Relaxed crystal structures

BiSb3Te3S3 (Cm), relaxed in r2SCAN+rVV10:
{"group": "Cm", "cell": {"a": 20.288, "b": 4.116, "c": 7.189, "beta": 97.54}, "sites": [["Bi", "2a", 0, 0, 0], ["Sb", "2a", 0.1739, 0, 0.3884], ["Sb", "2a", 0.4909, 0, 0.5049], ["Sb", "2a", 0.6637, 0, 0.9106], ["Te", "2a", 0.4063, 0, 0.7968], ["Te", "2a", 0.757, 0, 0.5866], ["Te", "2a", 0.9064, 0, 0.3058], ["S", "2a", 0.0842, 0, 0.715], ["S", "2a", 0.2341, 0, 0.0977], ["S", "2a", 0.5848, 0, 0.1845]]}

BiSb3Te6 (R-3m), relaxed in r2SCAN+rVV10:
{"group": "R-3m", "cell": {"a": 8.628, "c": 31.106}, "sites": [["Bi", "6c", 0, 0, 0.3984], ["Sb", "18h", 0.1659, 0.8341, 0.9363], ["Te", "3a", 0, 0, 0], ["Te", "6c", 0, 0, 0.2162], ["Te", "9e", 0.5, 0, 0], ["Te", "18h", 0.1621, 0.8379, 0.1192]]}

BiSbTeSe2 (R3m), relaxed in r2SCAN+rVV10:
{"group": "R3m", "cell": {"a": 4.174, "c": 29.811}, "sites": [["Bi", "3a", 0, 0, 0], ["Sb", "3a", 0, 0, 0.2084], ["Te", "3a", 0, 0, 0.817], ["Se", "3a", 0, 0, 0.3854], ["Se", "3a", 0, 0, 0.6035]]}

BiSb3O4Br4 (Amm2), relaxed in r2SCAN+rVV10:
{"group": "Amm2", "cell": {"a": 3.831, "b": 7.666, "c": 16.494}, "sites": [["Bi", "2a", 0, 0, 0], ["Sb", "2a", 0, 0, 0.4817], ["Sb", "4e", 0.5, 0.2448, 0.8427], ["O", "2b", 0.5, 0, 0.4164], ["O", "2b", 0.5, 0, 0.9133], ["O", "4d", 0, 0.2398, 0.4145], ["Br", "2a", 0, 0, 0.2484], ["Br", "2a", 0, 0, 0.7472], ["Br", "4e", 0.5, 0.2412, 0.086]]}
